Relaxed point defects in Ag3Cu3P2S8 (P1)

Each is one defect in a periodic cell, named by the atoms that it adds and removes. Nearby atoms may have rearranged, and its site needn't be the most stable one. Unless it was free, the lattice is the bulk crystal's, which may come from another functional.

One Cu vacancy (Ag12Cu11P8S32, charge -1), relaxed in r2SCAN:
63
Lattice="6.2548 -6.305 7.7088 -6.1573 6.4214 7.7005 -6.2678 -6.3091 7.7062" pbc="T T T"
S -0.873 -1.165 2.14
P -0.098 -0.126 3.781
S -0.91 -0.932 5.499
Ag 0.083 -3.294 5.695
Cu -3.19 -0.88 5.793
S -3.686 3.207 5.942
S -3.739 -3.148 5.96
S 2.541 -3.146 5.968
S -3.767 -6.071 7.71
S 2.517 -6.076 7.704
P -3.145 -4.06 7.729
P 3.144 -4.074 7.718
Ag 0.036 0.07 7.692
S -3.717 0.286 7.706
P -3.1 2.277 7.688
S -1.09 -4.018 7.789
Ag -6.235 -0.008 7.787
S -4.029 -3.108 9.29
S 2.245 -3.091 9.336
S -3.918 3.268 9.326
Cu -3.177 -7.285 9.602
Cu 3.095 -7.29 9.61
Cu 0.005 -3.201 9.595
Cu -3.144 -0.988 9.593
Cu -6.182 3.147 9.587
S -0.885 -7.457 9.858
S -7.093 -1.164 9.896
S -0.85 -1.082 9.861
S -6.823 -4.497 11.234
S -0.686 -4.491 11.374
Ag -3.242 -4.404 11.353
Ag 3.177 -4.384 11.387
S -6.86 1.889 11.373
Ag -3.133 1.966 11.44
S 1.985 -6.663 11.535
P -0.102 -6.451 11.509
S -4.242 -0.317 11.509
P -6.342 -0.099 11.46
P -0.051 -0.078 11.503
S -4.28 -6.732 11.552
S -0.891 -7.256 13.225
S -7.115 -0.87 13.214
S -0.858 -0.848 13.232
Ag -6.197 -3.287 13.303
Ag 0.099 -3.227 13.387
Ag 0.029 -9.698 13.549
Cu -3.176 -7.187 13.52
Cu -9.393 -0.821 13.507
Cu -3.153 -0.819 13.472
S -3.708 -3.093 13.662
Ag -0.033 -12.462 15.41
S -3.724 -6.027 15.426
P -3.108 -4.03 15.396
Ag -6.144 0.098 15.388
S -1.06 -3.965 15.493
S -7.317 -3.918 15.486
S -1.139 -10.193 15.692
S -3.922 -3.039 17.041
Cu -3.106 -7.241 17.327
Cu -6.185 -3.152 17.303
S -6.851 -4.409 19.099
S -4.239 -6.644 19.246
Ag -3.139 -4.343 19.16
